Relaxed structures: Fm-3m KCl(100) on Fm-3m Na2S(110)

3 cells of KCl(100) on 2 of Na2S(110), with [011] along [1-10]; the film is strained by +3.8% and −2.2% in the plane and +0.0% along its normal. The learned potential PET-MAD placed the film on the substrate, for up to three pairs of terminations. DFT then relaxed up to 6 Å on each side of the interface, with the rest of the substrate held and the rest of the film rigid, and the same atoms of each slab alone.

The interface (18 Cl, 18 K, 32 Na and 16 S atoms), relaxed in r2SCAN+rVV10:
84
Lattice="4.5791 0 0 0 12.9517 0 0 0 48" pbc="T T F"
Na 0.003 1.747 6.807
S 2.294 3.237 6.836
Na 0.004 4.723 6.814
Na 0.003 8.223 6.807
S 2.294 9.713 6.836
Na 0.004 11.199 6.814
S 0 0.001 8.988
S 0 6.477 8.988
Na 2.29 1.627 9.068
Na 2.289 4.849 9.066
Na 2.29 8.103 9.068
Na 2.289 11.325 9.066
Na 0 1.619 11.337
S 2.29 3.238 11.337
Na 0 4.857 11.337
Na 0 8.095 11.337
S 2.29 9.714 11.337
Na 0 11.333 11.337
S 0 0 13.626
Na 2.29 1.619 13.626
Na 2.29 4.857 13.626
S 0 6.476 13.626
Na 2.29 8.095 13.626
Na 2.29 11.333 13.626
Na 0 1.619 15.916
S 2.29 3.238 15.916
Na 0 4.857 15.916
Na 0 8.095 15.916
S 2.29 9.714 15.916
Na 0 11.333 15.916
S 0 0 18.205
Na 2.29 1.619 18.205
Na 2.29 4.857 18.205
S 0 6.476 18.205
Na 2.29 8.095 18.205
Na 2.29 11.333 18.205
Na 0.002 8.115 20.437
Na 0.002 11.315 20.437
Na 0.005 1.615 20.511
Na 0.003 4.867 20.514
S 2.292 9.715 20.476
S 2.294 3.241 20.638
S 0.003 6.565 22.669
Na 2.292 8.118 22.731
Na 2.299 11.32 22.725
S 0.009 12.87 22.665
Na 2.298 1.408 22.834
Na 2.293 5.079 22.834
Cl 2.3 9.724 25.181
K 0.009 7.447 25.576
K 0.011 12.005 25.575
Cl 2.3 1.221 25.711
K 0.009 3.254 25.672
Cl 2.298 5.283 25.715
K 2.303 9.726 28.636
K 2.302 1.102 28.747
K 2.302 5.4 28.749
Cl 0.013 7.594 28.706
Cl 0.013 11.86 28.705
Cl 0.013 3.251 28.772
Cl 2.305 1.095 31.834
K 0.015 3.254 31.834
Cl 2.305 5.412 31.834
K 0.015 7.571 31.834
Cl 2.305 9.729 31.834
K 0.015 11.888 31.834
K 2.305 1.095 34.956
Cl 0.015 3.254 34.956
K 2.305 5.412 34.956
Cl 0.015 7.571 34.956
K 2.305 9.729 34.956
Cl 0.015 11.888 34.956
Cl 2.3 1.093 38.077
K 0.027 3.261 38.079
Cl 2.3 5.411 38.077
K 0.027 7.579 38.079
Cl 2.3 9.728 38.077
K 0.027 11.896 38.079
K 2.305 1.095 41.178
Cl 0.014 3.251 41.195
K 2.305 5.412 41.178
Cl 0.014 7.568 41.195
K 2.305 9.729 41.178
Cl 0.014 11.886 41.195

The strained slab of Fm-3m KCl(100) alone (18 Cl and 18 K atoms), relaxed in r2SCAN+rVV10:
36
Lattice="4.5791 0 0 0 12.9517 0 0 0 28.8" pbc="T T F"
Cl 2.305 1.099 6.611
Cl 2.304 5.418 6.613
K 0.015 7.575 6.624
Cl 2.304 9.735 6.601
K 0.017 11.895 6.626
K 0.015 3.257 6.653
K 2.305 1.094 9.721
Cl 0.015 3.255 9.732
K 2.307 5.414 9.723
Cl 0.016 7.57 9.722
K 2.304 9.728 9.714
Cl 0.015 11.889 9.722
Cl 2.31 1.097 12.838
K 0.02 3.255 12.838
Cl 2.31 5.414 12.838
K 0.02 7.572 12.838
Cl 2.31 9.731 12.838
K 0.02 11.89 12.838
K 2.31 1.097 15.96
Cl 0.02 3.255 15.96
K 2.31 5.414 15.96
Cl 0.02 7.572 15.96
K 2.31 9.731 15.96
Cl 0.02 11.89 15.96
Cl 2.305 1.095 19.081
K 0.031 3.263 19.084
Cl 2.305 5.412 19.081
K 0.031 7.58 19.084
Cl 2.305 9.729 19.081
K 0.031 11.897 19.084
K 2.309 1.096 22.182
Cl 0.019 3.252 22.2
K 2.309 5.413 22.182
Cl 0.019 7.57 22.2
K 2.309 9.731 22.182
Cl 0.019 11.887 22.2
